Relaxed structures from a DFT study of an ordered monolayer of the phosphonic acid C6H7O3P (R-PO(OH)2 → RPO3* + H2, R = phenyl) on bare Cu(111)

They can include metastable forms, forms that only their symmetry keeps from distorting, and reference structures, such as a clean host or a free molecule. Many lattices were held, and may come from another functional. Learned potentials proposed many of the starting structures, and made any amorphous part.

A slab (12 C, 28 Cu, 10 H, 6 O and 2 P atoms), relaxed in rev-vdW-DF2 with the first 14 atoms held:
58
Lattice="-6.2938 6.5407 0 -3.7763 -2.1802 0 0 0 30" pbc="T T F"
Cu -3.776 -0.727 1
Cu -1.259 -0.727 1
Cu -5.035 1.453 1
Cu -2.518 1.453 1
Cu -8.811 3.634 1
Cu -6.294 3.634 1
Cu -3.776 3.634 1
Cu -2.518 -1.453 3.055
Cu -6.294 0.727 3.055
Cu -3.776 0.727 3.055
Cu -1.259 0.727 3.055
Cu -7.553 2.907 3.055
Cu -5.035 2.907 3.055
Cu -6.294 5.087 3.055
Cu -5.053 0.027 5.137
Cu -2.491 0.026 5.134
Cu -7.553 4.381 5.134
Cu -6.291 6.517 5.105
Cu -6.295 2.201 5.219
Cu -3.762 2.198 5.24
Cu -5.028 4.362 5.193
Cu -3.774 -0.756 6.998
Cu -8.799 3.71 7.166
Cu -6.307 3.749 7.247
Cu -2.479 1.423 7.295
Cu -5.067 1.484 7.268
Cu -3.803 3.659 7.352
O -3.641 -1.02 8.876
O -7.511 4.164 8.851
Cu -7.059 6.032 9.094
O -4.9 1.218 9.194
O -2.362 0.962 9.336
O -3.932 3.922 9.288
P -3.741 0.345 9.662
P -7.966 3.086 9.986
O -5.616 5.565 10.405
H -5.099 2.739 10.744
C -3.869 0.001 11.413
H -5.991 0.359 11.489
C -7.048 3.199 11.537
C -5.677 2.951 11.642
H -1.751 -0.433 11.651
C -2.72 -0.326 12.147
C -5.099 0.121 12.071
H -8.86 3.591 12.63
C -7.786 3.436 12.705
H -3.991 2.758 12.948
C -5.06 2.958 12.887
C -2.8 -0.484 13.528
C -5.165 -0.034 13.454
H -2.343 2.265 13.97
C -5.794 3.195 14.049
C -7.161 3.435 13.954
H -1.893 -0.705 14.09
C -4.018 -0.328 14.186
H -7.759 3.599 14.854
H -5.297 3.186 15.024
H -4.073 -0.435 15.273

A slab (12 C, 28 Cu, 10 H, 6 O and 2 P atoms), relaxed in rev-vdW-DF2 with the first 14 atoms held:
58
Lattice="-6.2938 6.5407 0 -3.7763 -2.1802 0 0 0 30" pbc="T T F"
Cu -3.776 -0.727 1
Cu -1.259 -0.727 1
Cu -5.035 1.453 1
Cu -2.518 1.453 1
Cu -8.811 3.634 1
Cu -6.294 3.634 1
Cu -3.776 3.634 1
Cu -2.518 -1.453 3.055
Cu -6.294 0.727 3.055
Cu -3.776 0.727 3.055
Cu -1.259 0.727 3.055
Cu -7.553 2.907 3.055
Cu -5.035 2.907 3.055
Cu -6.294 5.087 3.055
Cu -2.486 0.022 5.146
Cu -6.292 6.536 5.093
Cu -5.034 0.013 5.152
Cu -6.298 2.193 5.203
Cu -3.753 2.187 5.217
Cu -5.026 4.345 5.157
Cu -7.559 4.38 5.172
Cu -3.712 -0.772 7.053
Cu -8.828 3.642 7.133
Cu -5.032 1.479 7.222
Cu -6.344 3.663 7.239
Cu -2.424 1.413 7.289
Cu -3.765 3.641 7.334
O -6.12 4.999 8.764
Cu -8.02 5.428 8.859
O -3.721 -0.946 8.976
O -4.997 1.308 9.151
O -2.451 1.117 9.291
O -3.949 3.92 9.263
P -3.813 0.491 9.655
P -4.971 4.851 9.927
O -8.257 4.055 10.296
H -6.094 2.196 10.849
H -0.807 0.379 11.343
C -3.885 0.243 11.424
C -5.541 4.181 11.506
C -5.994 2.871 11.701
H -3.18 2.238 11.796
C -4.296 -0.968 11.987
C -3.512 1.305 12.255
H -8.761 3.84 12.473
C -5.385 5.021 12.619
C -6.3 2.437 12.987
H -6.647 1.42 13.14
C -4.349 -1.102 13.374
C -3.564 1.163 13.64
H -0.922 0.14 13.804
C -5.697 4.574 13.904
C -6.156 3.275 14.091
C -3.985 -0.041 14.201
H -3.278 1.993 14.289
H -5.55 5.243 14.756
H -6.399 2.908 15.093
H -4.038 -0.151 15.289

A slab (12 C, 28 Cu, 10 H, 6 O and 2 P atoms), relaxed in rev-vdW-DF2 with the first 14 atoms held:
58
Lattice="-6.2938 6.5407 0 -3.7763 -2.1802 0 0 0 30" pbc="T T F"
Cu -3.776 -0.727 1
Cu -1.259 -0.727 1
Cu -5.035 1.453 1
Cu -2.518 1.453 1
Cu -8.811 3.634 1
Cu -6.294 3.634 1
Cu -3.776 3.634 1
Cu -2.518 -1.453 3.055
Cu -6.294 0.727 3.055
Cu -3.776 0.727 3.055
Cu -1.259 0.727 3.055
Cu -7.553 2.907 3.055
Cu -5.035 2.907 3.055
Cu -6.294 5.087 3.055
Cu -3.758 -2.129 5.114
Cu -7.525 4.346 5.058
Cu -5.044 4.355 5.135
Cu -2.524 0.015 5.176
Cu -6.289 2.186 5.225
Cu -3.792 2.188 5.211
Cu -5.024 0.023 5.267
Cu -7.426 5.744 7.027
Cu -8.727 3.677 7.076
Cu -2.562 1.456 7.248
Cu -3.863 3.648 7.195
Cu -3.75 -0.749 7.429
Cu -5.109 1.469 7.401
O -7.635 5.236 8.907
O -7.75 2.12 9.031
O -2.675 0.901 9.104
Cu -5.783 4.757 9.066
O -5.419 1.414 9.331
O -3.928 -1.348 9.378
P -1.476 0.118 9.653
P -6.543 2.133 10.09
O -6.23 3.555 10.525
H -3.839 1.602 10.979
H -8.631 4.275 11.198
C -1.599 -0.243 11.401
C -7.011 1.379 11.669
C -3.708 2.254 11.845
H -4.634 -0.475 11.895
C -8.321 5.058 11.889
C -1.203 0.754 12.297
H -6.463 3.206 12.668
C -6.854 2.201 12.799
C -4.007 1.802 13.129
H -4.368 0.789 13.272
C -8.354 4.833 13.264
H -8.711 3.873 13.634
C -1.244 0.524 13.671
C -7.171 1.742 14.076
C -1.669 -0.71 14.156
C -3.855 2.621 14.246
H -4.714 -0.874 14.368
H -7.031 2.404 14.935
H -1.706 -0.894 15.234
H -4.101 2.239 15.241

A slab (12 C, 28 Cu, 10 H, 6 O and 2 P atoms), relaxed in rev-vdW-DF2 with the first 14 atoms held:
58
Lattice="-6.2938 6.5407 0 -3.7763 -2.1802 0 0 0 30" pbc="T T F"
Cu -3.776 -0.727 1
Cu -1.259 -0.727 1
Cu -5.035 1.453 1
Cu -2.518 1.453 1
Cu -8.811 3.634 1
Cu -6.294 3.634 1
Cu -3.776 3.634 1
Cu -2.518 -1.453 3.055
Cu -6.294 0.727 3.055
Cu -3.776 0.727 3.055
Cu -1.259 0.727 3.055
Cu -7.553 2.907 3.055
Cu -5.035 2.907 3.055
Cu -6.294 5.087 3.055
Cu -2.494 0.018 5.099
Cu -6.27 2.188 5.148
Cu -3.784 2.182 5.147
Cu -6.276 6.521 5.148
Cu -5.027 0.05 5.167
Cu -7.566 4.363 5.216
Cu -5.03 4.397 5.187
Cu -3.724 -0.701 7.072
Cu -3.736 3.635 7.12
Cu -2.54 1.502 7.152
Cu -6.309 3.626 7.184
Cu -7.523 5.787 7.225
Cu -8.78 3.544 7.809
Cu -5.009 1.376 7.879
O -1.968 0.462 8.722
O -3.324 -1.556 8.881
O -3.612 2.84 8.943
O -6.071 2.946 8.982
P -4.619 -1.077 9.602
O -4.717 0.435 9.655
P -4.801 3.483 9.729
O -4.815 5.003 9.731
H -7.965 5.033 10.686
C -0.949 0.457 11.263
C -4.812 2.915 11.426
H -2.705 2.475 11.513
C -7.682 5.694 11.51
H -6.931 3.219 11.608
H -4.077 0.144 12.128
C -3.636 2.534 12.077
C -6.009 2.997 12.144
C -4.395 -0.878 12.329
C -7.803 5.258 12.828
H -8.215 4.268 13.023
C -3.663 2.264 13.445
C -6.019 2.759 13.518
C -4.475 -1.343 13.64
C -1.147 -0.458 13.892
H -2.744 1.969 13.949
H -6.956 2.823 14.074
C -4.846 2.394 14.172
H -4.186 -0.681 14.461
H -7.529 5.718 14.92
H -4.854 2.197 15.248

A slab (12 C, 32 Cu, 10 H, 6 O and 2 P atoms), relaxed in rev-vdW-DF2 with the first 16 atoms held:
62
Lattice="0 8.7209 0 -5.035 0 0 0 0 30" pbc="T T F"
Cu -2.518 1.453 1
Cu 0 1.453 1
Cu -3.776 3.634 1
Cu -1.259 3.634 1
Cu -2.518 5.814 1
Cu 0 5.814 1
Cu -3.776 7.994 1
Cu -1.259 7.994 1
Cu -3.776 0.727 3.055
Cu -1.259 0.727 3.055
Cu -2.518 2.907 3.055
Cu 0 2.907 3.055
Cu -3.776 5.087 3.055
Cu -1.259 5.087 3.055
Cu -2.518 7.267 3.055
Cu 0 7.267 3.055
Cu -1.258 2.172 5.119
Cu -3.776 6.533 5.12
Cu -0.026 0.006 5.167
Cu -3.751 2.189 5.172
Cu -5.033 4.324 5.166
Cu -2.544 4.367 5.166
Cu -1.235 6.55 5.169
Cu -2.516 8.684 5.165
Cu -2.459 1.384 7.154
Cu -5.018 1.514 7.156
Cu -1.335 3.6 7.152
Cu -4.981 5.753 7.151
Cu -2.499 5.879 7.157
Cu -3.849 7.963 7.157
Cu -3.777 3.621 7.921
Cu -1.255 7.98 7.942
O -2.296 0.727 9.092
O -4.531 1.986 9.094
O -1.986 3.786 9.09
O -4.815 5.094 9.08
O -2.006 6.344 9.097
O -4.494 8.15 9.095
P -3.772 0.722 9.587
P -1.254 5.067 9.583
C -3.762 0.731 11.377
C -1.235 5.059 11.372
H -0.399 2.096 11.531
H -2.905 3.691 11.549
H -4.592 6.425 11.483
H -2.086 8.082 11.513
C -4.7 1.5 12.081
C -2.171 4.298 12.087
C -0.289 5.843 12.051
C -2.819 8.675 12.069
C -0.281 5.858 13.446
C -4.686 1.497 13.476
C -2.154 4.318 13.482
C -2.814 8.678 13.463
H -0.382 2.1 14.021
H -2.885 3.722 14.035
H -4.573 6.462 13.972
H -2.072 8.079 13.998
C -3.743 0.73 14.166
C -1.211 5.095 14.16
H -3.73 0.738 15.26
H -1.198 5.103 15.253

A slab (12 C, 32 Cu, 10 H, 6 O and 2 P atoms), relaxed in rev-vdW-DF2 with the first 16 atoms held:
62
Lattice="0 8.7209 0 -5.035 0 0 0 0 30" pbc="T T F"
Cu -2.518 1.453 1
Cu 0 1.453 1
Cu -3.776 3.634 1
Cu -1.259 3.634 1
Cu -2.518 5.814 1
Cu 0 5.814 1
Cu -3.776 7.994 1
Cu -1.259 7.994 1
Cu -3.776 0.727 3.055
Cu -1.259 0.727 3.055
Cu -2.518 2.907 3.055
Cu 0 2.907 3.055
Cu -3.776 5.087 3.055
Cu -1.259 5.087 3.055
Cu -2.518 7.267 3.055
Cu 0 7.267 3.055
Cu -1.259 2.18 5.12
Cu -0.01 4.32 5.108
Cu -3.753 6.551 5.119
Cu -3.77 2.186 5.199
Cu -2.557 4.358 5.21
Cu -1.264 6.531 5.17
Cu -5.034 8.71 5.164
Cu -2.493 8.712 5.168
Cu -4.988 5.717 7.045
Cu -4.993 1.49 7.198
Cu -2.521 1.482 7.195
Cu -1.25 3.659 7.165
Cu -3.732 8.05 7.199
Cu -2.481 5.819 7.29
Cu -1.222 7.958 7.321
Cu -3.71 3.517 8.106
O -1.328 1.16 8.802
O -3.899 5.54 8.795
O -1.061 6.82 9.034
O -1.774 3.632 9.123
O -3.852 8.042 9.177
P -4.621 6.754 9.517
P -0.986 2.41 9.705
O -4.515 2.678 9.714
H -3.102 0.703 10.801
H -2.839 5.104 11.116
C -4.56 6.415 11.271
C -1.513 2.06 11.381
C -2.578 1.182 11.633
H -1.251 7.648 11.707
C -3.558 5.58 11.79
C -0.465 7.012 12.122
H -5.022 3.333 12.239
C -0.827 2.667 12.444
C -2.95 0.917 12.952
H -3.776 0.23 13.15
C -3.502 5.353 13.167
C -0.397 6.783 13.497
H -2.728 4.696 13.57
C -1.209 2.397 13.759
C -2.269 1.522 14.013
C -4.433 5.956 14.017
H -1.134 7.25 14.156
H -0.665 2.865 14.584
H -2.566 1.307 15.043
H -4.383 5.773 15.095

A slab (12 C, 32 Cu, 10 H, 6 O and 2 P atoms), relaxed in rev-vdW-DF2 with the first 16 atoms held:
62
Lattice="0 8.7209 0 -5.035 0 0 0 0 30" pbc="T T F"
Cu -2.518 1.453 1
Cu 0 1.453 1
Cu -3.776 3.634 1
Cu -1.259 3.634 1
Cu -2.518 5.814 1
Cu 0 5.814 1
Cu -3.776 7.994 1
Cu -1.259 7.994 1
Cu -3.776 0.727 3.055
Cu -1.259 0.727 3.055
Cu -2.518 2.907 3.055
Cu 0 2.907 3.055
Cu -3.776 5.087 3.055
Cu -1.259 5.087 3.055
Cu -2.518 7.267 3.055
Cu 0 7.267 3.055
Cu -2.472 0.007 5.14
Cu -5.031 8.71 5.108
Cu -3.771 2.138 5.174
Cu -1.283 2.183 5.161
Cu -5.031 4.343 5.163
Cu -2.528 4.356 5.172
Cu -3.786 6.53 5.162
Cu -1.283 6.511 5.172
Cu -3.695 8.12 7.087
Cu -0.084 1.412 7.154
Cu -3.747 3.55 7.187
Cu -1.29 3.628 7.209
Cu -0.051 5.74 7.238
Cu -1.245 7.98 7.209
Cu -2.597 5.798 7.31
Cu -2.523 1.407 8.05
O -0.403 7.058 8.783
O -0.727 1.474 9.125
O -3.599 2.85 9.082
O -0.826 4.025 9.117
O -3.342 8.487 9.145
O -3.206 5.931 9.189
P -4.057 7.172 9.536
P -0.037 2.792 9.608
H -1.142 5.89 10.99
C -4.459 7.179 11.278
C -4.98 2.771 11.392
H -3.238 4.055 11.452
H -1.667 1.489 11.608
C -0.527 6.429 11.718
H -2.82 8.468 11.836
C -3.972 3.499 12.044
C -0.891 2.05 12.133
C -3.674 7.89 12.194
C -0.825 6.388 13.08
C -3.921 3.5 13.437
H -1.681 5.805 13.427
C -0.828 2.054 13.525
C -3.985 7.846 13.553
H -3.139 4.064 13.95
C -0.039 7.093 13.996
H -1.562 1.488 14.103
C -4.863 2.78 14.176
H -3.375 8.404 14.268
H -0.281 7.057 15.062
H -4.814 2.783 15.269

A slab (6 C, 20 Cu, 5 H, 3 O and 1 P atoms), relaxed in rev-vdW-DF2 with the first 10 atoms held:
35
Lattice="-5.035 4.3604 0 -3.7763 -2.1802 0 0 0 30" pbc="T T F"
Cu -3.776 -0.727 1
Cu -1.259 -0.727 1
Cu -7.552 1.453 1
Cu -5.035 1.453 1
Cu -2.518 1.453 1
Cu -2.518 -1.453 3.055
Cu -6.294 0.727 3.055
Cu -3.776 0.727 3.055
Cu -1.259 0.727 3.055
Cu -5.035 2.907 3.055
Cu -5.033 -0.039 5.114
Cu -6.309 2.18 5.111
Cu -3.766 2.171 5.082
Cu -0.041 -0.007 5.245
Cu -2.529 -0.052 5.255
Cu -4.997 1.458 7.024
Cu -2.495 1.393 7.192
Cu -7.585 1.486 7.171
Cu -3.805 -0.715 7.464
Cu -6.284 3.582 7.477
O -6.804 0.448 8.679
O -4.359 0.337 9.164
O -5.703 2.632 9.212
P -5.65 1.116 9.521
C -6.047 0.844 11.244
H -5.004 -1.05 11.333
H -7.193 2.671 11.416
C -5.639 -0.342 11.873
C -6.873 1.755 11.92
C -7.288 1.475 13.222
C -2.283 1.568 13.176
H -1.973 0.639 13.663
H -7.938 2.181 13.747
C -3.108 2.473 13.849
H -3.445 2.252 14.864

A slab (6 C, 20 Cu, 5 H, 3 O and 1 P atoms), relaxed in rev-vdW-DF2 with the first 10 atoms held:
35
Lattice="-5.035 4.3604 0 -3.7763 -2.1802 0 0 0 30" pbc="T T F"
Cu -3.776 -0.727 1
Cu -1.259 -0.727 1
Cu -7.552 1.453 1
Cu -5.035 1.453 1
Cu -2.518 1.453 1
Cu -2.518 -1.453 3.055
Cu -6.294 0.727 3.055
Cu -3.776 0.727 3.055
Cu -1.259 0.727 3.055
Cu -5.035 2.907 3.055
Cu -5.026 -0.011 5.083
Cu -2.511 -0.036 5.116
Cu -3.797 2.177 5.114
Cu -5.049 4.302 5.241
Cu -6.334 2.171 5.257
Cu -2.479 1.463 7.031
Cu -3.744 -0.807 7.165
Cu -5.062 1.479 7.19
Cu -1.285 -0.716 7.496
Cu -7.542 1.396 7.465
O -4.25 0.387 8.662
O -3.116 2.551 9.155
O -1.819 0.234 9.259
P -3.105 1.046 9.527
C -3.607 0.855 11.235
H -4.758 2.688 11.243
H -2.586 -1.036 11.479
C -4.475 1.796 11.81
C -3.252 -0.303 11.943
C -4.984 1.575 13.089
C -3.767 -0.516 13.221
H -5.668 2.303 13.534
H -3.501 -1.423 13.77
C -4.634 0.419 13.794
H -5.046 0.242 14.79

A slab (6 C, 20 Cu, 5 H, 3 O and 1 P atoms), relaxed in rev-vdW-DF2 with the first 10 atoms held:
35
Lattice="-5.035 4.3604 0 -3.7763 -2.1802 0 0 0 30" pbc="T T F"
Cu -3.776 -0.727 1
Cu -1.259 -0.727 1
Cu -7.552 1.453 1
Cu -5.035 1.453 1
Cu -2.518 1.453 1
Cu -2.518 -1.453 3.055
Cu -6.294 0.727 3.055
Cu -3.776 0.727 3.055
Cu -1.259 0.727 3.055
Cu -5.035 2.907 3.055
Cu -5.027 -0.033 5.12
Cu -6.32 2.172 5.112
Cu -3.768 2.17 5.084
Cu -2.529 -0.055 5.23
Cu -0.031 -0.011 5.262
Cu -5.008 1.466 7.031
Cu -2.5 1.372 7.161
Cu -7.572 1.452 7.219
Cu -6.304 3.577 7.415
Cu -3.81 -0.731 7.481
O -3.001 2.482 8.723
O -5.597 2.455 9.025
O -4.32 0.14 9.272
P -5.596 0.971 9.512
H -7.86 2.062 10.904
C -6.03 0.944 11.246
C -7.231 1.557 11.644
H -4.295 -0.184 11.858
C -5.229 0.282 12.184
C -7.626 1.494 12.979
H -4.796 4.128 13.286
C -5.629 0.231 13.52
C -6.828 0.83 13.916
H -5.003 -0.28 14.256
H -7.147 0.775 14.959
